Relaxed structures: amorphous SiO2/HfO2 with an oxide layer of 75% Gd and 25% Nd

Each slab has the added oxide between SiO2 below and HfO2 above. Learned potentials melted, quenched and relaxed it. DFT then relaxed only its middle, for up to 12 steps.

A slab (Gd6Hf24Nd2O108Si24), relaxed in r2SCAN:
164
Lattice="10.5 0 0 0 10.5 0 0 0 29" pbc="T T F"
O 8.038 7.598 5.202
O 9.515 9.741 5.225
O 1.297 8.131 5.288
O 1.614 5.299 5.405
O 1.598 0.231 5.452
O 8.597 4.931 5.588
O 2.584 2.646 5.702
O 6.602 9.758 5.681
Si 8.099 9.102 5.832
Si 0.568 9.525 5.785
Si 1.216 6.733 6.129
O 4.185 0.449 6.163
O 0.085 3.268 6.2
Si 1.607 3.85 6.21
Si 8.619 6.443 6.166
Si 2.69 1.112 6.285
O 10.165 6.702 6.568
Si 9.147 3.828 6.664
O 7.977 2.748 6.83
Si 5.559 10.349 6.821
O 8.351 9.051 7.444
O 0.426 9.484 7.412
O 7.773 6.522 7.539
O 2.138 6.81 7.464
O 6.371 1.012 7.568
O 2.039 4.202 7.728
O 2.243 1.185 7.854
O 9.152 0.88 8.03
Si 7.746 1.691 8.025
O 5.19 9.317 8.053
O 9.245 4.48 8.172
Si 9.56 9.828 8.2
Si 2.451 5.575 8.476
Si 8.066 5.465 8.72
O 4.051 5.562 8.722
O 6.657 4.666 8.799
O 4.37 3.072 8.963
Si 3.216 1.868 9.059
Si 5.109 4.512 9.366
O 4.112 0.652 9.59
O 7.665 2.224 9.554
Si 4.782 9.704 9.586
O 9.605 9.382 9.737
O 1.63 5.59 9.839
O 2.042 2.213 10.101
O 8.497 5.916 10.238
O 3.681 8.71 10.286
O 6.144 9.826 10.487
O 5.259 4.987 10.924
O 1.376 10.028 10.937
O 9.796 1.225 10.964
Si 8.419 2.093 10.978
Si 10.255 10.147 11.001
Si 2.407 8.795 11.314
O 1.521 7.471 11.412
O 8.758 3.592 11.543
Si 1.551 5.776 11.461
Si 2.306 2.702 11.604
Si 8.904 5.231 11.667
O 1.371 4.032 11.782
O 7.386 1.269 11.943
O 3.844 2.955 11.851
Si 6.415 10.455 11.974
O 10.392 5.779 12.137
Si 4.648 5.577 12.322
O 3.015 5.709 12.313
O 9.793 9.492 12.396
O 5.021 0.323 12.701
O 5.205 7.068 12.672
O 2.902 9.194 12.822
O 1.766 1.805 12.88
O 7.987 5.751 12.943
O 6.902 9.226 12.939
Gd 8.595 8.035 13.549
O 5.194 4.559 13.551
Gd 4.544 2.27 13.749
Hf 4.725 8.769 13.654
Gd 0.596 3.572 13.846
Gd 1.027 10.36 13.915
O 8.985 3.642 14.386
Hf 7.132 4.481 14.505
O 6.621 2.544 14.845
O 3.75 7.678 14.994
O 10.101 8.856 14.994
O 0.083 1.69 15.061
O 2.234 3.959 15.226
O 5.256 9.931 15.28
O 6.137 5.96 15.557
O 2.295 10.435 15.599
O 7.66 8.049 15.866
O 4.276 2 16.001
Hf 8.854 2.42 16.032
Nd 3.664 5.603 15.979
O 8.066 0.47 16.056
Hf 5.99 1.027 16.36
O 7.906 4.381 16.42
Nd 2.005 1.983 16.602
Si 6.644 7.059 16.637
Hf 9.19 9.388 16.632
Gd 3.557 9.079 16.723
O 10.297 3.057 17.344
O 5.218 7.546 17.32
O 2.317 7.003 17.371
O 0.034 0.144 17.551
O 7.208 2.287 17.64
O 5.008 4.266 17.858
O 5.254 10.446 17.871
O 7.176 6.451 18.087
Hf 7.087 4.182 18.213
O 9.268 8.251 18.213
O 2.647 0.346 18.605
O 2.274 3.53 18.607
Hf 0.226 3.693 19.126
O 8.862 4.54 19.166
Hf 0.839 0.055 19.267
Hf 2.108 7.096 19.298
Hf 5.292 7.095 19.325
O 3.613 8.478 19.277
Hf 4.013 3.808 19.5
Gd 8.956 6.756 19.634
Hf 4.453 10.457 19.594
O 3.64 5.844 19.657
O 0.669 5.628 19.845
O 4.841 1.943 19.916
O 0.458 1.888 19.969
O 6.094 5.273 19.996
O 0.866 8.679 19.951
O 5.958 8.87 20.005
O 2.258 0.121 21.572
O 7.508 0.121 21.576
O 2.256 3.621 21.574
O 7.508 3.621 21.578
O 2.258 7.121 21.571
O 7.51 7.12 21.576
O 4.98 0.121 21.768
O 10.23 0.121 21.765
O 4.978 3.619 21.768
O 10.228 3.622 21.769
O 4.982 7.12 21.767
O 10.229 7.122 21.768
Hf 0.844 1.872 22.055
Hf 6.096 1.871 22.061
Hf 0.843 5.373 22.055
Hf 6.095 5.369 22.059
Hf 0.845 8.871 22.053
Hf 6.096 8.871 22.058
Hf 3.508 0.119 23.158
Hf 8.761 0.12 23.159
Hf 3.507 3.619 23.159
Hf 8.758 3.62 23.162
Hf 3.508 7.12 23.155
Hf 8.759 7.121 23.161
O 2.213 1.873 23.53
O 7.465 1.873 23.535
O 2.212 5.375 23.529
O 7.463 5.372 23.534
O 2.214 8.874 23.528
O 7.464 8.873 23.533
O 4.655 1.87 23.585
O 9.906 1.869 23.582
O 4.653 5.369 23.581
O 9.905 5.371 23.583
O 4.655 8.869 23.581
O 9.907 8.871 23.581

A slab (Gd6Hf24Nd2O108Si24), relaxed in r2SCAN:
164
Lattice="10.5 0 0 0 10.5 0 0 0 29" pbc="T T F"
O 6.117 7.909 5.119
O 3.55 8.438 5.057
O 8.722 7.001 5.29
O 0.806 8.001 5.252
O 2.307 5.9 5.499
O 5.354 0.035 5.716
Si 2.321 7.546 5.679
Si 4.986 8.916 5.744
O 6.654 5.325 5.76
Si 7.18 6.887 5.85
O 6.625 2.439 6.121
Si 10.06 7.42 6.156
Si 6.469 0.862 6.641
O 7.717 10.283 6.585
O 0.992 3.598 6.692
Si 6.401 3.985 6.702
Si 1.484 5.181 6.747
O 0.138 6.085 6.917
O 9.618 8.591 7.208
O 4.889 4.062 7.272
O 7.299 7.582 7.335
O 2.421 7.739 7.294
O 4.834 8.659 7.35
Si 8.091 9.01 7.572
O 7.447 4.266 7.901
Si 1.266 2.675 8.027
O 2.571 5.163 7.973
O 0.709 1.144 8.14
Si 3.432 8.661 8.144
O 2.777 10.134 8.137
O 2.889 2.609 8.218
O 6.251 1.048 8.266
Si 3.678 4.028 8.338
Si 1.538 0.103 9.077
O 7.847 9.521 9.06
O 0.658 3.539 9.269
Si 6.85 0.207 9.544
Si 7.429 4.767 9.455
O 3.626 8.068 9.609
O 0.716 9.324 9.629
O 8.772 5.541 9.806
O 4.092 4.195 9.865
O 6.152 5.643 9.968
O 1.967 0.864 10.426
O 7.36 3.449 10.411
O 5.647 10.07 10.375
O 7.864 0.987 10.59
Si 0.53 3.655 10.871
Si 4.936 5.098 10.903
O 9.803 7.556 10.909
Si 0.464 8.627 11.084
O 9.83 2.622 11.243
Si 3.388 7.802 11.163
Si 8.234 2.444 11.287
Si 9.333 6.057 11.266
O 0.211 5.132 11.435
O 3.92 6.293 11.445
Si 2.606 1.687 11.645
O 4.173 1.748 11.571
O 1.911 3.208 11.625
O 1.832 7.851 11.588
Si 5.637 9.469 11.909
O 6.691 8.284 12.084
O 4.101 8.906 12.101
O 5.21 4.312 12.269
O 0.078 9.623 12.275
O 8.353 5.941 12.504
O 7.845 2.259 12.84
O 6.065 0.137 12.926
Gd 8.526 10.415 12.857
O 2.075 1.063 13.082
Gd 5.507 2.24 13.129
Nd 3.137 4.923 13.582
Gd 7.055 7.099 13.917
O 3.681 2.738 14.298
O 4.934 6.332 14.299
O 7.963 9.061 14.322
Gd 1.295 9.503 14.367
Si 2.253 1.957 14.517
O 9.921 0.344 14.614
O 1.106 3.068 14.724
O 0.093 7.612 15.009
O 9.362 5.024 15.487
O 2.215 0.74 15.564
Gd 9.525 2.734 15.656
O 2.929 5.28 15.673
O 2.69 8.155 15.704
Si 9.74 6.534 15.918
Hf 8.914 9.639 15.948
Hf 4.228 6.844 16.102
O 7.91 0.925 16.179
O 8.411 7.474 16.219
O 5.829 8.083 16.313
O 0.276 9.606 16.922
O 0.14 6.413 17.327
Hf 1.546 8.057 17.418
O 0.241 2.611 17.463
Nd 1.756 4.476 17.507
O 5.494 5.81 17.621
Gd 1.792 0.924 17.841
O 3.093 2.698 17.811
O 8.25 2.962 17.803
O 2.955 6.586 17.881
Hf 6.921 7.752 17.912
O 8.162 9.529 17.922
Hf 7.097 1.028 18.039
O 2.764 9.463 18.101
O 8.032 6.065 18.242
O 5.805 2.574 18.291
O 5.599 10.358 18.415
Hf 6.845 4.392 18.494
O 0.266 8.041 19.249
Hf 9.648 2.758 19.322
O 0.146 4.532 19.342
O 5.484 7.854 19.311
O 0.133 0.85 19.408
Hf 9.629 6.276 19.444
Hf 4.161 2.836 19.457
Hf 4.229 6.213 19.471
Hf 4.17 9.524 19.493
Hf 9.556 9.633 19.496
O 8.132 0.988 19.801
O 2.954 4.486 19.815
O 3.27 0.956 19.884
O 5.455 4.527 19.872
O 8.21 4.294 19.996
O 8.29 7.955 19.953
O 3.079 7.849 20.069
O 4.18 2.687 21.572
O 9.429 2.684 21.57
O 4.181 6.176 21.57
O 9.43 6.181 21.57
O 4.184 9.677 21.566
O 9.436 9.679 21.569
O 1.65 2.68 21.761
O 6.901 2.681 21.764
O 1.651 6.178 21.761
O 6.902 6.179 21.766
O 1.656 9.68 21.768
O 6.907 9.678 21.758
Hf 8.019 0.931 22.046
Hf 2.77 7.928 22.048
Hf 2.767 0.931 22.051
Hf 2.771 4.43 22.052
Hf 8.02 4.43 22.052
Hf 8.022 7.929 22.052
Hf 5.435 9.677 23.15
Hf 0.181 2.68 23.155
Hf 5.433 2.679 23.157
Hf 0.184 6.179 23.155
Hf 5.433 6.178 23.158
Hf 0.183 9.678 23.157
O 4.136 0.932 23.521
O 9.384 0.933 23.523
O 4.137 4.437 23.531
O 9.388 4.437 23.528
O 4.14 7.93 23.52
O 9.39 7.931 23.527
O 1.327 0.931 23.579
O 6.577 0.927 23.571
O 1.331 4.427 23.578
O 6.581 4.426 23.582
O 1.332 7.927 23.578
O 6.582 7.931 23.578

A slab (Gd6Hf24Nd2O108Si24), relaxed in r2SCAN:
164
Lattice="10.5 0 0 0 10.5 0 0 0 29" pbc="T T F"
O 10.174 3.996 5.046
O 0.719 6.55 5.114
O 10.313 9.225 5.206
O 7.575 3.194 5.348
O 9.475 1.37 5.437
O 2.319 4.42 5.424
O 6.128 1.006 5.524
O 4.923 3.544 5.698
Si 0.816 5 5.678
Si 9.132 2.937 5.754
Si 0.765 8.012 5.817
O 2.261 8.677 5.878
Si 6.217 2.586 6.025
O 4.152 6.164 5.966
Si 10.264 0.127 6.091
O 5.412 8.695 6.1
Si 3.755 4.588 6.197
O 3.888 0.28 6.277
O 1.303 0.606 6.307
Si 5.433 10.312 6.418
Si 2.505 10.096 6.68
Si 4.936 7.294 6.843
O 0.504 5.069 7.276
O 6.242 6.45 7.29
O 9.269 3.171 7.358
O 0.287 7.834 7.362
O 9.679 10.195 7.554
O 6.409 2.52 7.65
O 8.171 8.088 7.711
O 3.454 4.271 7.761
O 6.099 10.469 7.901
Si 9.75 4.507 8.143
O 4.032 7.667 8.147
Si 9.619 8.668 8.111
O 8.523 5.543 8.27
Si 7.463 6.754 8.283
O 2.544 9.824 8.272
Si 6.594 1.3 8.711
Si 3.805 3.304 9.145
O 4.784 1.991 9.216
Si 3.321 8.714 9.156
O 10.338 4.172 9.591
O 2.267 3.009 9.698
O 6.897 7.035 9.747
O 9.94 8.546 9.7
O 7.713 1.148 9.762
O 2.17 7.868 10.023
O 4.34 9.336 10.244
O 4.379 4.392 10.26
Si 0.977 3.501 10.554
Si 0.852 8.71 10.583
O 1.067 10.264 10.619
Gd 9.595 0.685 10.821
Si 6.736 6.696 11.307
O 0.221 2.36 11.38
O 6.431 5.144 11.569
Si 5.173 4.109 11.679
O 1.416 4.653 11.669
O 5.672 2.584 11.839
O 5.491 7.636 11.823
Si 4.803 9.163 11.807
O 8.079 7.106 12.065
O 0.613 8.046 12.056
Nd 3.031 6.495 12.234
O 5.729 10.404 12.307
O 3.547 8.841 12.77
O 9.533 10.197 12.781
O 4.188 4.593 12.862
Si 5.685 1.438 13.012
O 9.805 5.366 12.984
Si 0.758 4.749 13.241
Si 10.382 8.895 13.314
Si 8.73 6.476 13.428
O 4.277 1.492 13.818
O 1.844 5.746 13.928
O 6.956 1.768 13.96
O 0.777 3.369 14.034
O 9.464 7.791 14.054
O 0.949 9.558 14.288
O 7.65 5.789 14.361
Gd 10.418 1.26 14.509
Gd 3.067 10.107 14.685
Nd 3.103 3.255 14.873
O 1.915 1.336 15.163
O 5.633 4.053 15.755
Hf 6.72 2.412 15.918
O 5.769 7.36 15.89
O 9.062 0.354 16.059
O 5.866 0.569 16.118
Hf 6.947 5.827 16.206
Gd 7.148 9.251 16.259
O 8.406 3.323 16.436
O 8.379 7.421 16.517
O 3.392 9.345 16.676
O 3.472 2.542 17.065
Gd 4.188 7.462 17.603
O 2.98 5.486 17.7
Gd 4.393 0.493 17.826
O 0.34 2.139 17.896
Hf 9.669 0.343 17.954
O 5.886 2.462 17.96
O 8.153 5.479 17.965
O 0.146 5.588 17.993
O 5.641 5.575 17.956
O 0.272 9.029 17.969
O 5.707 9.077 18.019
Hf 4.259 3.968 18.159
Hf 9.404 7.281 18.207
Hf 9.285 3.736 18.259
O 8.21 9.51 18.37
O 8.405 1.748 18.668
O 2.517 0.369 19.233
O 2.557 7.514 19.239
Hf 1.643 5.628 19.281
O 2.631 3.74 19.451
Hf 1.428 2.104 19.569
Hf 6.793 5.643 19.611
O 7.932 7.32 19.607
Hf 1.433 9.111 19.59
Hf 6.794 2.245 19.701
Hf 6.723 8.975 19.675
O 7.885 3.927 19.773
O 5.79 0.399 19.933
O 0.113 3.79 19.933
O 0.072 0.366 19.956
O 5.339 3.887 19.978
O 0.148 7.364 19.97
O 5.438 7.35 19.978
O 3.556 2.124 21.55
O 8.807 2.126 21.555
O 3.547 5.61 21.553
O 8.797 5.61 21.555
O 3.554 9.114 21.552
O 8.806 9.114 21.553
O 0.83 2.116 21.745
O 6.081 2.119 21.748
O 0.824 5.612 21.749
O 0.831 9.111 21.741
O 6.077 9.115 21.749
O 6.073 5.618 21.754
Hf 4.966 0.368 22.037
Hf 10.217 0.363 22.035
Hf 4.96 3.867 22.04
Hf 10.207 3.863 22.041
Hf 4.96 7.365 22.04
Hf 10.212 7.361 22.038
Hf 2.298 2.115 23.133
Hf 7.549 2.118 23.137
Hf 2.293 5.611 23.137
Hf 7.544 5.616 23.141
Hf 2.297 9.111 23.133
Hf 7.547 9.115 23.135
O 3.588 0.367 23.501
O 8.84 0.368 23.502
O 3.584 3.864 23.511
O 8.834 3.867 23.516
O 3.585 7.363 23.508
O 8.837 7.363 23.506
O 1.149 0.361 23.56
O 6.4 0.367 23.563
O 1.143 3.862 23.567
O 6.393 3.867 23.569
O 1.145 7.364 23.565
O 6.396 7.37 23.57

A slab (Gd6Hf24Nd2O108Si24), relaxed in r2SCAN:
164
Lattice="10.5 0 0 0 10.5 0 0 0 29" pbc="T T F"
O 3.506 0.895 5.036
O 6.03 0.002 5.163
O 0.724 1.404 5.186
O 8.492 1.073 5.264
O 3.828 8.836 5.475
Si 4.524 10.298 5.699
Si 2.151 1.126 5.919
Si 9.848 1.529 6.043
O 1.508 7.546 6.036
Si 7.138 0.727 6.109
O 4.62 3.964 6.148
O 7.426 4.479 6.092
O 1.972 4.996 6.245
O 9.909 5.659 6.326
O 9.697 3.078 6.45
Si 2.565 8.672 6.519
O 1.912 10.171 6.641
O 6.497 2.115 6.679
Si 0.924 6.165 6.71
O 2.488 2.455 6.815
Si 6.124 3.7 6.751
Si 3.104 3.962 6.815
Si 8.919 4.444 6.798
O 4.598 0.019 7.337
O 7.571 10.186 7.292
O 9.974 0.565 7.356
O 3.237 8.404 7.994
Si 8.942 10.105 8.175
O 6.092 4.233 8.294
O 3.309 4.565 8.28
O 0.801 6.593 8.279
O 8.658 4.427 8.416
O 9.435 8.549 8.409
Si 4.135 9.627 8.622
Si 0.053 7.727 9.149
Si 4.707 4.569 9.169
O 9.946 2.406 9.582
O 1.116 8.839 9.571
O 5.371 9.295 9.622
O 3.122 10.478 9.592
O 8.921 0.108 9.722
Si 9.196 3.828 9.835
O 4.927 6.017 9.873
O 4.402 3.505 10.377
O 9.772 7.126 10.402
Si 9.86 1.127 10.539
O 10.46 4.646 10.482
Si 1.901 9.891 10.453
O 0.924 0.64 10.869
O 8.048 3.614 10.931
Si 5.751 9.292 11.238
Si 10.4 5.992 11.354
Si 5.327 6.379 11.405
O 6.918 6.196 11.614
O 7.284 9.3 11.612
O 1.395 6.482 11.768
O 4.971 7.916 11.788
O 2.309 9.13 11.82
O 5.101 0.114 12.005
Si 4.323 3.655 11.987
O 9.412 1.337 12.095
O 4.591 5.243 12.35
O 9.332 5.756 12.533
O 5.597 2.732 12.577
Si 1.541 7.891 12.611
O 3.059 3.209 12.877
Gd 8.144 3.087 12.995
Si 7.814 6.166 12.959
O 0.034 8.36 12.984
Si 5.445 1.175 13.181
Nd 1.056 1.582 13.324
Nd 8.576 9.637 13.446
O 6.957 1.055 13.919
O 7.7 7.483 13.881
O 10.336 3.468 13.984
O 7.44 4.963 13.997
O 2.35 7.614 13.961
O 0.08 0.066 14.45
O 4.407 1.133 14.394
Gd 3.718 4.165 15.067
O 10.256 6.08 15.196
Si 10.479 4.462 15.313
Gd 0.469 8.379 15.315
Gd 4.038 7.91 15.412
O 4.805 5.884 15.478
O 1.531 4.109 15.94
Gd 8.007 6.395 15.887
Gd 5.923 0.934 16.088
O 8.88 8.63 16.06
O 9.136 4.083 16.191
O 2.27 8.973 16.25
O 5.565 9.271 16.161
O 4.848 2.899 16.487
O 7.269 2.542 17.8
O 7.22 5.135 17.821
O 3.882 7.702 17.811
O 0.311 7.863 17.827
O 7.225 7.738 17.851
O 0.251 10.316 17.944
O 7.222 10.373 17.892
O 0.173 2.634 17.962
O 3.674 4.793 17.968
O 3.876 10.361 17.979
Hf 5.608 3.837 18.092
Hf 1.751 3.958 18.11
O 0.141 5.168 18.055
Hf 9.015 9.018 18.065
Hf 8.969 3.751 18.217
Hf 2.045 9.047 18.18
Hf 5.549 8.958 18.223
O 2.26 2.31 19.178
Hf 0.236 1.168 19.381
Hf 7.279 1.172 19.438
O 5.362 2.296 19.372
Hf 3.773 6.352 19.396
Hf 3.772 1.063 19.524
Hf 7.247 6.432 19.459
Hf 0.265 6.55 19.463
O 2.081 7.547 19.608
O 8.997 7.586 19.581
O 8.966 2.289 19.691
O 5.491 7.516 19.712
O 8.969 10.309 19.84
O 1.946 5.04 19.878
O 5.515 5.014 19.85
O 8.884 5.031 19.893
O 1.998 10.341 19.901
O 5.565 10.272 19.925
O 0.243 0.948 21.546
O 3.739 0.946 21.55
O 0.245 6.197 21.542
O 3.73 6.198 21.542
O 7.234 6.197 21.538
O 7.242 0.947 21.552
O 0.244 3.671 21.744
O 3.741 3.67 21.743
O 7.246 3.671 21.74
O 0.238 8.922 21.737
O 3.737 8.921 21.743
O 7.239 8.921 21.734
Hf 1.992 4.788 22.03
Hf 5.492 4.787 22.024
Hf 8.995 4.785 22.027
Hf 1.988 10.038 22.031
Hf 5.489 10.038 22.034
Hf 8.99 10.038 22.03
Hf 0.244 2.199 23.134
Hf 3.743 2.201 23.133
Hf 7.244 2.204 23.133
Hf 3.735 7.449 23.128
Hf 0.238 7.452 23.127
Hf 7.237 7.451 23.123
O 1.99 0.907 23.505
O 5.492 0.908 23.507
O 8.997 0.908 23.503
O 1.988 6.158 23.504
O 5.485 6.158 23.493
O 8.988 6.16 23.494
O 1.994 3.35 23.561
O 5.495 3.35 23.553
O 8.993 3.351 23.56
O 1.984 8.601 23.557
O 5.49 8.598 23.555
O 8.985 8.6 23.554

A slab (Gd6Hf24Nd2O108Si24), relaxed in r2SCAN:
164
Lattice="10.5 0 0 0 10.5 0 0 0 29" pbc="T T F"
O 3.889 1.062 5.235
O 4.682 3.587 5.151
O 5.248 6.187 5.229
O 7.399 4.626 5.263
O 4.439 8.883 5.325
O 2.062 2.992 5.588
Si 5.783 4.693 5.646
O 0.279 1.008 5.668
O 9.86 3.636 5.839
Si 3.622 2.554 5.874
O 8.658 9.953 5.924
O 9.553 6.292 5.997
Si 5.192 7.603 6.023
Si 4.602 10.347 6.032
O 6.201 0.14 6.2
Si 0.587 2.57 6.16
Si 8.778 4.847 6.163
O 6.732 8.081 6.3
O 0.325 8.695 6.435
Si 10.162 10.208 6.465
Si 7.301 9.563 6.703
Si 10.303 7.266 7.089
O 5.727 4.439 7.239
O 4.367 7.405 7.394
O 3.867 2.398 7.494
O 4.069 10.345 7.578
O 8.222 4.952 7.71
O 1.017 6.368 7.705
O 0.714 2.523 7.775
O 10.142 0.188 8.019
O 9.318 7.638 8.333
O 7.586 9.566 8.305
Si 6.739 4.906 8.396
Si 4.22 1.172 8.52
Si 10.347 1.604 8.787
Si 4.479 6.776 8.867
O 8.798 2.09 8.976
O 3.205 5.733 9.032
Si 1.593 5.936 9.139
O 5.974 6.183 9.079
Si 8.725 8.828 9.24
O 5.512 0.918 9.569
O 3.04 1.235 9.645
O 6.925 3.867 9.593
O 0.686 4.76 9.784
O 4.127 7.988 9.905
O 1.272 7.185 10.119
O 10.095 9.334 10.077
O 0.609 1.685 10.177
Si 8.044 2.862 10.189
O 7.852 8.17 10.433
O 9.011 5.895 10.717
Si 2.12 2.004 10.775
O 2.623 3.492 11.043
Si 10.141 4.767 11.034
Si 0.584 8.381 10.966
O 9.217 3.464 11.107
Si 6.032 0.869 11.165
O 7.179 2.011 11.211
Si 3.465 8.024 11.391
Si 8.569 7.223 11.505
O 2.021 8.897 11.578
O 6.922 10.139 11.863
O 3.684 6.532 12.025
O 10.027 7.786 12.06
O 4.95 1.228 12.315
O 1.994 1.359 12.251
O 4.374 8.92 12.38
O 0.266 4.986 12.521
O 7.602 6.872 12.725
Gd 2.588 4.767 12.802
Gd 3.186 0.059 13.317
Gd 5.55 7.247 13.438
Si 7.443 10.242 13.42
O 7.674 1.26 13.824
O 8.757 9.414 13.909
Gd 9.109 5.565 14.13
O 4.175 4.074 14.193
Gd 5.794 2.525 14.266
O 6.241 9.422 14.278
O 7.75 3.993 14.399
O 1.102 8.87 14.365
O 2.53 6.416 14.645
O 4.333 0.941 15.056
Si 2.084 7.849 15.201
O 5.998 6.325 15.3
O 3.502 8.708 15.359
Hf 9.894 9.126 15.444
Gd 8.915 2.505 15.468
O 10.284 4.631 15.7
O 10.363 0.62 15.82
O 8.974 7.25 15.925
Hf 5.086 9.789 15.9
O 7.011 1.758 16.242
Nd 3.928 5.165 16.239
O 1.076 7.641 16.497
O 6.122 8.427 16.939
Hf 7.124 6.614 16.959
Hf 0.088 5.926 17.28
O 4.249 3.161 17.515
O 8.945 9.915 17.519
O 1.857 5.107 17.577
O 5.224 0.296 17.714
O 8.614 5.183 17.657
O 1.963 10.279 17.662
Hf 0.193 0.814 17.821
O 5.627 5.528 17.82
Hf 7.245 0.984 18.035
O 9.136 2.204 17.972
O 1.548 2.266 18.197
Hf 3.458 1.292 18.311
O 3.274 7.745 18.549
O 7.58 7.503 18.81
O 0.101 7.685 18.895
O 6.855 2.594 19.078
Hf 1.872 8.869 19.146
Hf 8.602 3.899 19.191
Hf 2.035 3.956 19.227
Hf 5.259 3.978 19.192
Nd 5.331 8.421 19.157
Hf 8.937 8.805 19.268
O 0.053 4.69 19.495
O 0.07 10.322 19.637
O 3.484 10.248 19.73
O 7.258 10.175 19.651
O 3.621 2.534 19.798
O 7.055 4.958 19.84
O 3.624 5.114 19.757
O 1.845 3.841 21.356
O 5.344 3.84 21.355
O 8.839 3.842 21.358
O 1.855 9.091 21.352
O 5.356 9.09 21.357
O 8.85 9.092 21.353
O 1.847 1.12 21.546
O 8.848 1.123 21.549
O 1.849 6.369 21.55
O 5.349 1.119 21.553
O 5.351 6.37 21.552
O 8.85 6.37 21.551
Hf 0.098 0.007 21.832
Hf 3.598 0.006 21.836
Hf 7.099 0.006 21.839
Hf 0.098 5.256 21.839
Hf 3.599 5.256 21.837
Hf 7.098 5.255 21.84
Hf 1.845 2.591 22.939
Hf 5.345 2.594 22.941
Hf 8.845 2.592 22.943
Hf 1.852 7.844 22.938
Hf 5.353 7.843 22.942
Hf 8.852 7.843 22.939
O 0.09 3.888 23.312
O 3.594 3.891 23.313
O 7.088 3.888 23.316
O 0.101 9.139 23.305
O 3.603 9.142 23.313
O 7.104 9.139 23.315
O 0.097 1.445 23.363
O 3.593 1.448 23.362
O 7.097 1.445 23.367
O 0.102 6.697 23.366
O 3.6 6.7 23.362
O 7.102 6.696 23.367

A slab (Gd6Hf24Nd2O108Si24), relaxed in r2SCAN:
164
Lattice="10.5 0 0 0 10.5 0 0 0 29" pbc="T T F"
O 6.951 3.549 5.107
O 6.337 0.711 5.177
O 8.089 6.135 5.433
O 4.456 2.57 5.478
O 9.718 8.455 5.49
Si 6.037 2.273 5.619
O 1.895 8.942 5.641
O 7.079 8.586 5.659
O 0.237 0.528 5.784
Si 8.378 7.651 6.025
O 2.039 2.406 6.114
Si 7.242 4.876 6.08
Si 0.393 9.435 6.083
O 4.548 9.423 6.149
Si 6.135 9.835 6.098
O 3.613 6.975 6.169
O 5.799 5.492 6.473
Si 3.227 8.515 6.496
O 9.952 2.892 6.605
Si 0.662 1.818 6.69
Si 3.451 2.865 6.733
O 3.433 4.455 7.016
Si 4.321 5.8 7.039
O 6.229 2.314 7.216
O 8.01 4.345 7.424
O 8.595 7.397 7.612
O 6.647 10.227 7.596
O 0.296 9.447 7.696
Si 8.977 3.139 7.888
O 2.76 8.645 8.07
Si 6.831 1.205 8.217
O 3.767 2.085 8.151
O 0.946 1.65 8.301
O 8.358 1.677 8.319
O 4.397 6.359 8.536
Si 1.286 8.733 8.758
O 0.512 7.299 8.934
Si 9.361 7.469 9.024
O 9.791 3.584 9.183
Si 4.324 1.353 9.509
O 5.961 1.375 9.56
Si 0.55 2.603 9.572
O 1.724 3.729 9.755
O 8.924 6.156 9.839
O 3.964 10.282 9.781
O 1.277 9.831 9.917
O 9.058 8.748 9.995
Si 4.535 6.237 10.204
O 4.717 7.796 10.633
O 3.798 2.19 10.776
O 3.084 5.727 10.777
O 0.137 1.839 10.902
O 5.729 5.316 10.94
Si 1.891 4.673 11.056
Si 4.16 9.25 11.054
Si 9.425 5.947 11.353
O 0.445 5.344 11.479
Si 1.39 10.042 11.488
Si 9.091 8.904 11.652
O 2.66 9.009 11.807
O 8.363 4.85 11.905
Si 3.014 2.212 12.178
O 6.793 2.982 12.236
Si 6.686 4.607 12.151
O 9.283 7.336 12.177
O 0.016 9.598 12.171
O 7.865 9.727 12.188
O 4.948 10.017 12.203
O 2.031 0.853 12.277
O 2.272 3.646 12.276
Gd 9.287 2.725 12.481
Gd 6.61 0.779 13.141
O 3.953 1.929 13.444
O 6.482 5.31 13.586
O 8.642 1.344 14.035
Gd 3.38 10.112 13.966
O 10.372 3.503 14.106
O 3.838 7.933 14.386
O 4.023 5.107 14.628
O 5.383 0.073 14.867
Si 3.401 6.534 15.117
Hf 5.95 5.437 15.508
Nd 3.878 2.638 15.623
O 1.877 6.615 15.59
Gd 10.038 1.945 15.658
Nd 0.023 5.207 15.677
O 2.561 0.504 15.881
O 6.994 7.128 15.984
Gd 5.382 8.693 16.008
O 1.767 3.512 16.121
O 6.006 3.559 16.083
O 8.81 3.662 16.27
O 4.4 6.622 16.47
O 9.169 6.004 17.49
O 3.727 9.025 17.582
O 8.793 1.513 17.666
Hf 7.481 3.348 17.661
O 0.868 1.719 17.835
O 8.825 8.951 17.844
Hf 2.326 0.088 17.934
O 6.307 1.608 17.912
O 0.948 5.246 17.899
O 6.56 5.31 17.888
Gd 2.352 7.069 17.945
O 1.091 8.978 17.873
O 3.513 2.077 18.024
Hf 7.677 7.18 18.045
O 6.326 8.94 17.969
Hf 2.008 3.532 18.109
Hf 7.641 0.019 18.396
O 3.571 4.736 18.406
O 8.911 3.655 19.195
Hf 10.029 5.465 19.333
Hf 4.97 1.701 19.403
Hf 10.085 1.812 19.397
Hf 5.122 5.445 19.386
Hf 4.834 8.847 19.398
Hf 10.232 8.849 19.387
O 3.704 0.065 19.536
O 3.863 7.121 19.519
O 8.939 7.145 19.694
O 0.982 0.132 19.832
O 8.96 0.106 19.835
O 5.916 3.537 19.798
O 0.951 7.104 19.818
O 6.325 7.134 19.792
O 6.224 0.077 19.915
O 0.944 3.489 19.861
O 5.048 1.843 21.503
O 10.299 1.843 21.497
O 5.048 5.343 21.504
O 10.299 5.344 21.498
O 5.05 8.842 21.503
O 10.3 8.842 21.499
O 2.326 1.838 21.699
O 7.574 1.838 21.699
O 2.327 5.338 21.697
O 7.575 5.339 21.698
O 2.328 8.838 21.695
O 7.577 8.837 21.699
Hf 1.215 0.088 21.982
Hf 6.464 0.087 21.988
Hf 1.214 3.588 21.982
Hf 6.463 3.588 21.987
Hf 1.214 7.088 21.981
Hf 6.463 7.088 21.987
Hf 3.799 1.837 23.088
Hf 9.052 1.837 23.083
Hf 3.799 5.337 23.087
Hf 9.051 5.338 23.084
Hf 3.799 8.836 23.086
Hf 9.052 8.836 23.085
O 2.654 0.088 23.51
O 5.095 0.09 23.46
O 7.906 0.087 23.511
O 10.346 0.092 23.455
O 2.654 3.589 23.509
O 5.095 3.59 23.461
O 7.906 3.588 23.509
O 10.346 3.589 23.454
O 2.653 7.088 23.509
O 5.095 7.091 23.461
O 7.906 7.087 23.512
O 10.347 7.091 23.456
